Relaxed point defects in LiSbO3 (R3c)

Each is one defect in a periodic cell, named by the atoms that it adds and removes. Nearby atoms may have rearranged, and its site needn't be the most stable one. Unless it was free, the lattice is the bulk crystal's, which may come from another functional.

One Li vacancy (Li37O114Sb38, charge -1), relaxed in r2SCAN:
189
Lattice="0 0 -13.5583 7.6682 10.3302 4.5194 12.7803 -1.4757 -4.5194" pbc="T T T"
Sb 12.786 1.462 -15.787
O 8.659 0.128 -14.774
O 13.801 0.138 -14.807
O 11.109 1.307 -14.782
O 13.464 3.027 -14.788
O 16.326 4.543 -14.783
Li 10.224 2.95 -14.192
Li 15.337 2.944 -14.192
Sb 0 0.001 -13.523
Sb 5.107 -0.003 -13.535
Sb 10.264 -0.021 -13.546
Sb 12.782 4.429 -13.544
O 1.689 -0.182 -12.541
O 6.784 -0.178 -12.523
O 4.427 1.541 -12.523
O 9.55 1.534 -12.531
O 14.652 1.543 -12.525
O 6.676 3.068 -12.522
O 11.793 3.071 -12.522
O 9.342 4.248 -12.528
O 14.455 4.253 -12.525
O 12.097 5.966 -12.527
O 17.21 5.971 -12.521
O 14.341 7.494 -12.528
O 17.002 8.677 -12.533
O 11.868 -0.126 -12.446
Li 2.55 1.483 -11.919
Li 7.675 1.474 -11.94
Li 12.784 1.486 -11.917
Li 10.224 5.901 -11.934
Li 15.338 5.906 -11.932
Sb 10.222 2.944 -11.286
Sb 15.335 2.948 -11.283
Sb 5.108 2.952 -11.272
Sb 12.777 7.379 -11.282
Sb 17.902 7.392 -11.268
O 3.244 0.057 -10.263
O 8.354 0.065 -10.265
O 13.456 0.058 -10.256
O 6.11 1.589 -10.267
O 3.448 2.768 -10.255
O 8.548 2.775 -10.266
O 13.663 2.774 -10.262
O 5.795 4.496 -10.262
O 10.903 4.489 -10.269
O 16.019 4.487 -10.265
O 8.658 6.014 -10.268
O 13.766 6.016 -10.267
O 5.99 7.201 -10.267
O 11.104 7.2 -10.266
O 16.208 7.196 -10.267
O 13.464 8.916 -10.265
O 18.54 8.935 -10.291
O 11.209 1.605 -10.246
Li 5.11 0.002 -9.673
Li 10.231 -0.002 -9.676
Li 7.667 4.427 -9.67
Li 12.777 4.424 -9.674
Li 10.223 8.855 -9.668
Li 15.343 8.86 -9.673
Sb 2.517 1.452 -9.027
Sb 7.671 1.478 -9.019
Sb 12.783 1.468 -9.022
Sb 5.112 5.91 -9.015
Sb 10.222 5.899 -9.022
Sb 15.334 5.904 -9.024
O 6.677 0.117 -8.008
O 11.789 0.116 -7.998
O 4.221 1.294 -8.013
O 9.343 1.297 -8.004
O 14.457 1.298 -8.003
O 6.987 3.016 -8.002
O 12.102 3.011 -8.002
O 4.123 4.545 -8.003
O 9.233 4.538 -8.005
O 14.346 4.542 -8.008
O 6.79 5.727 -8.004
O 11.901 5.721 -8.009
O 17.006 5.726 -8.004
O 9.545 7.435 -8.012
O 14.651 7.441 -8.005
O 6.666 8.96 -8.022
O 11.786 8.968 -8.002
O 16.899 8.966 -8.005
O 1.625 0.116 -7.927
Li 5.107 2.947 -7.421
Li 10.227 2.95 -7.411
Li 15.339 2.953 -7.414
Li 7.675 7.383 -7.389
Li 12.777 7.379 -7.412
Li 17.881 7.378 -7.395
Sb 0 0.001 -6.808
Sb 5.105 0.007 -6.767
Sb 10.226 0 -6.756
Sb 7.67 4.431 -6.752
Sb 12.782 4.425 -6.763
Sb 15.341 8.856 -6.764
Sb 10.209 8.857 -6.749
O 8.555 8.639 -5.769
O 3.453 -0.179 -5.726
O 8.547 -0.173 -5.747
O 13.662 -0.179 -5.743
O 5.796 1.542 -5.748
O 10.909 1.543 -5.748
O 3.547 3.064 -5.745
O 8.664 3.065 -5.742
O 13.774 3.066 -5.747
O 5.99 4.246 -5.746
O 16.223 4.248 -5.749
O 11.108 4.252 -5.743
O 8.341 5.961 -5.736
O 13.469 5.963 -5.748
O 6.098 7.492 -5.747
O 11.226 7.488 -5.749
O 16.328 7.494 -5.744
O 13.667 8.679 -5.745
O 18.783 8.674 -5.735
Li 2.551 1.472 -5.157
Li 7.668 1.478 -5.15
Li 5.115 5.905 -5.154
Li 10.217 5.908 -5.153
Li 15.342 5.903 -5.155
Li 12.782 1.475 -5.148
Sb 5.112 2.949 -4.5
Sb 10.23 2.949 -4.496
Sb 15.341 2.953 -4.502
Sb 7.668 7.425 -4.507
Sb 12.781 7.377 -4.505
Sb 17.898 7.385 -4.502
O 1.874 0.064 -3.478
O 6.981 0.066 -3.485
O 12.094 0.079 -3.502
O 4.12 1.591 -3.484
O 9.234 1.587 -3.484
O 14.35 1.598 -3.493
O 6.787 2.772 -3.484
O 11.902 2.772 -3.483
O 4.431 4.49 -3.487
O 9.543 4.488 -3.483
O 14.656 4.495 -3.489
O 6.678 6.029 -3.493
O 11.792 6.016 -3.485
O 16.903 6.024 -3.483
O 9.348 7.2 -3.486
O 14.455 7.201 -3.489
O 12.1 8.913 -3.483
O 17.209 8.92 -3.482
O 6.956 8.866 -3.407
Li 0 0.001 -2.889
Li 5.109 -0.001 -2.892
Li 10.223 -0.009 -2.874
Li 7.666 4.435 -2.902
Li 12.782 4.425 -2.893
Li 10.232 8.845 -2.875
Li 15.334 8.856 -2.895
Sb 2.555 1.476 -2.237
Sb 7.67 1.473 -2.233
Sb 5.121 5.906 -2.248
Sb 10.222 5.906 -2.244
Sb 15.338 5.906 -2.243
O 3.55 0.113 -1.229
O 5.99 1.296 -1.222
O 3.243 3.016 -1.229
O 8.35 3.022 -1.228
O 6.104 4.541 -1.228
O 11.213 4.545 -1.226
O 8.548 5.728 -1.225
O 13.663 5.733 -1.227
O 5.786 7.431 -1.208
O 10.907 7.443 -1.225
O 16.019 7.446 -1.229
O 8.658 8.979 -1.217
O 13.771 8.975 -1.23
O 18.886 8.971 -1.225
Li 5.114 2.951 -0.631
Li 7.667 7.387 -0.637
Li 12.779 7.385 -0.635
Li 17.893 7.381 -0.629
Sb 7.666 4.429 0.019
Sb 10.216 8.857 0.018
Sb 15.333 8.859 0.017
O 4.234 4.252 1.034
O 6.986 5.968 1.036
O 9.232 7.492 1.037
O 6.787 8.676 1.041
O 11.893 8.675 1.036
Li 5.112 5.906 1.628
Sb 7.668 7.381 2.283
O 8.35 8.92 3.294
